Relaxed surfaces of CdP4 (P21/c)

Miller indices refer to the conventional cell with roughly a = 5.2 Å, b = 5.1 Å, c = 7.6 Å, beta = 99.4°. A slab's termination, or an adsorbate's site, needn't be the most stable one. Unless it was free, the lattice is the bulk crystal's, which may come from another functional.

A (21-2) slab (20 Cd and 80 P atoms), relaxed in PBEsol:
100
Lattice="11.493 0 0 3.6499 16.6185 0 0 0 24.8843" pbc="T T F"
P 12.098 15.469 7.292
P 7.26 1.891 7.596
P 8.882 10.069 7.585
P 10.686 7.448 7.748
P 4.381 14.147 7.688
Cd 14.405 16.206 7.867
P 3.789 1.361 8.109
P 5.364 2.845 8.199
P 7.043 11.109 8.192
P 2.339 6.621 8.251
P 5.422 9.659 8.305
P 12.395 13.589 8.377
P 10.663 5.468 8.455
P 2.861 12.833 8.463
P 1.181 4.892 8.743
Cd 10.57 11.676 8.666
P 7.285 0.042 8.789
Cd 8.815 3.554 8.817
P 8.965 8.257 8.825
Cd 8.278 15.932 9.329
Cd 6.272 7.63 9.541
P 5.531 14.57 9.542
P 1.927 8.718 9.606
P 0.242 0.911 9.786
P 8.941 13.352 9.806
Cd 2.373 2.454 9.912
P 3.808 6.329 9.933
P 7.098 5.081 9.978
Cd 3.987 10.757 10.114
P 11.611 9.854 10.301
P 7.475 11.789 10.299
P 5.687 3.449 10.372
P 9.854 1.795 10.479
P 8.29 0.287 10.729
P 9.959 8.539 10.8
P 5.584 12.77 10.805
P 3.779 4.391 10.949
P 4.036 15.619 10.896
P 2.19 7.215 11.201
Cd 12.87 14.58 11.407
P 10.127 13.622 11.638
Cd 10.753 6.239 11.673
P 13.668 12.066 11.773
P 8.158 5.326 11.88
P 8.472 16.457 11.876
P 11.791 3.898 12.04
P 6.546 8.146 12.087
P 2.913 0.818 12.297
Cd 6.562 1.652 12.442
Cd 8.387 9.961 12.442
P 12.066 10.673 12.354
P 4.708 9.249 12.53
P 10.211 2.486 12.588
P 10.228 11.776 12.798
P 4.982 16.024 12.844
P 8.301 3.465 13.008
P 8.615 14.596 13.005
P 3.105 7.856 13.111
P 6.647 6.3 13.246
Cd 6.021 13.683 13.211
Cd 3.904 5.342 13.478
P 3.091 12.707 13.684
P 12.995 15.531 13.935
P 1.244 4.303 13.989
P 11.19 7.152 14.08
P 6.815 11.383 14.084
P 4.834 3.017 14.155
P 3.27 1.509 14.406
P 11.086 16.473 14.513
P 9.299 8.133 14.585
P 5.163 10.068 14.584
Cd 12.787 9.165 14.77
P 9.675 14.841 14.907
Cd 10.75 0.85 14.972
P 12.966 13.593 14.951
P 1.389 2.392 15.098
P 7.832 6.57 15.078
P 11.243 5.352 15.343
P 3.353 11.204 15.278
Cd 10.501 12.292 15.344
Cd 8.495 3.99 15.555
P 5.839 3.261 16.096
P 7.809 11.665 16.059
P 4.099 15.03 16.142
Cd 7.959 16.368 16.067
Cd 6.204 8.247 16.218
P 2.42 7.089 16.421
P 6.111 14.454 16.43
P 4.378 6.333 16.508
P 11.352 10.263 16.579
P 2.942 13.301 16.634
P 7.76 0.459 16.685
P 9.73 8.814 16.692
P 9.334 1.942 16.775
Cd 2.369 3.716 17.017
P 6.087 12.474 17.136
P 12.392 5.775 17.196
P 5.863 1.412 17.288
P 7.891 9.853 17.299
P 4.675 4.453 17.592
